Relaxed structures from a DFT study of CH2N adsorbed on Si-terminated HfSi(210) (axes b < c < a)

They can include metastable forms and reference structures, such as a clean host or a free molecule. Learned potentials proposed many of the starting structures, and made any amorphous part.

A slab (CH2Hf24NSi24), relaxed in rev-vdW-DF2 with the first 20 atoms held:
52
Lattice="11.48 0 0 -4.7718 9.3161 0 0 0 22.5" pbc="T T F"
Si 0.788 1.233 6
Si 4.815 4.577 6
Si -1.598 5.891 6
Si 2.429 9.235 6
Hf 9.566 1.217 6.156
Hf 3.223 2.393 6.156
Hf 7.18 5.875 6.156
Hf 0.837 7.051 6.156
Hf 6.514 2.595 6.669
Hf 0.172 3.771 6.669
Hf 4.129 7.253 6.669
Hf -2.214 8.428 6.669
Si 4.923 0.411 6.825
Si 8.95 3.754 6.825
Si 2.537 5.069 6.825
Si 6.564 8.412 6.825
Si 2.329 3.303 8.543
Si 7.395 4.618 8.543
Si -0.057 7.961 8.543
Si 5.009 9.276 8.543
Hf 4.693 4.631 8.738
Hf 0.74 1.112 8.77
Hf -1.641 5.763 8.75
Hf 2.3 9.278 8.751
Hf 4.033 1.337 9.236
Hf 1.64 5.999 9.236
Si 6.456 2.528 9.343
Hf 9.187 2.476 9.25
Hf 6.786 7.142 9.251
Si 0.079 3.76 9.353
Si 4.062 7.196 9.377
Si -2.312 8.419 9.356
Hf 2.229 3.343 11.18
Si 4.934 3.272 11.224
Hf -0.12 8.003 11.179
Hf 4.959 9.221 11.186
Hf 7.328 4.569 11.276
Si -2.494 6.763 11.285
Si -0.156 2.093 11.371
Si 2.564 7.983 11.361
Hf 1.631 0.139 11.634
Hf 6.759 1.249 11.612
Hf -0.787 4.764 11.623
Hf 4.381 5.894 11.727
Si 4.022 1.19 12.062
Si 9.034 2.571 12.072
Si 1.607 5.853 12.067
Si 6.699 7.382 12.059
N 6.417 5.758 12.821
C 5.406 5.662 13.8
H 5.303 4.679 14.273
H 5.287 6.517 14.478

A slab (CH2Hf24NSi24), relaxed in rev-vdW-DF2 with the first 20 atoms held:
52
Lattice="11.48 0 0 -4.7718 9.3161 0 0 0 22.5" pbc="T T F"
Si 0.788 1.233 6
Si 4.815 4.577 6
Si -1.598 5.891 6
Si 2.429 9.235 6
Hf 9.566 1.217 6.156
Hf 3.223 2.393 6.156
Hf 7.18 5.875 6.156
Hf 0.837 7.051 6.156
Hf 6.514 2.595 6.669
Hf 0.172 3.771 6.669
Hf 4.129 7.253 6.669
Hf -2.214 8.428 6.669
Si 4.923 0.411 6.825
Si 8.95 3.754 6.825
Si 2.537 5.069 6.825
Si 6.564 8.412 6.825
Si 2.329 3.303 8.543
Si 7.395 4.618 8.543
Si -0.057 7.961 8.543
Si 5.009 9.276 8.543
Hf 4.68 4.627 8.741
Hf 0.746 1.105 8.752
Hf -1.647 5.765 8.756
Hf 2.301 9.275 8.756
Hf 1.637 6.003 9.235
Hf 6.784 7.14 9.244
Hf 4.024 1.328 9.257
Hf 9.175 2.49 9.252
Si 0.081 3.761 9.342
Si 6.445 2.529 9.359
Si 4.06 7.186 9.358
Si -2.312 8.406 9.36
Hf 7.395 4.545 11.185
Hf -0.133 7.952 11.164
Hf 4.985 9.18 11.185
Si -0.201 2.084 11.267
Hf 2.237 3.294 11.261
Si 4.997 3.328 11.277
Si -2.531 6.741 11.359
Si 2.574 7.97 11.355
Hf 6.806 1.247 11.629
Hf -0.781 4.75 11.621
Hf 4.369 5.891 11.622
Hf 1.621 0.136 11.682
Si 1.61 5.853 12.044
Si 4.18 1.103 12.07
Si 9.048 2.57 12.073
Si 6.652 7.21 12.064
N 2.636 1.626 12.849
C 2.506 2.756 13.634
H 3.398 3.144 14.134
H 1.559 2.878 14.171

A slab (CH2Hf24NSi24), relaxed in rev-vdW-DF2 with the first 20 atoms held:
52
Lattice="11.48 0 0 -4.7718 9.3161 0 0 0 22.5" pbc="T T F"
Si 0.788 1.233 6
Si 4.815 4.577 6
Si -1.598 5.891 6
Si 2.429 9.235 6
Hf 9.566 1.217 6.156
Hf 3.223 2.393 6.156
Hf 7.18 5.875 6.156
Hf 0.837 7.051 6.156
Hf 6.514 2.595 6.669
Hf 0.172 3.771 6.669
Hf 4.129 7.253 6.669
Hf -2.214 8.428 6.669
Si 4.923 0.411 6.825
Si 8.95 3.754 6.825
Si 2.537 5.069 6.825
Si 6.564 8.412 6.825
Si 2.329 3.303 8.543
Si 7.395 4.618 8.543
Si -0.057 7.961 8.543
Si 5.009 9.276 8.543
Hf -1.645 5.762 8.749
Hf 0.746 1.107 8.767
Hf 4.682 4.611 8.764
Hf 2.297 9.271 8.75
Hf 4.04 1.332 9.245
Hf 9.183 2.485 9.243
Hf 1.646 5.998 9.221
Hf 6.795 7.144 9.25
Si 0.077 3.76 9.342
Si 4.076 7.179 9.345
Si -2.305 8.412 9.348
Si 6.464 2.536 9.371
Hf 2.225 3.392 11.199
Hf 7.391 4.539 11.188
Si 2.612 7.943 11.238
Hf -0.115 8.072 11.246
Hf 5.012 9.188 11.184
Si -0.146 2.098 11.348
Si 4.971 3.356 11.329
Si -2.518 6.75 11.328
Hf 1.532 0.069 11.607
Hf -0.775 4.757 11.62
Hf 4.358 5.91 11.633
Hf 6.764 1.223 11.704
Si 3.835 1.332 12.018
Si 9.062 2.556 12.061
Si 1.617 5.879 12.06
Si 6.651 7.188 12.074
N 4.989 0.227 12.828
C 5.905 0.611 13.807
H 1.685 9.112 14.291
H 5.64 1.457 14.452
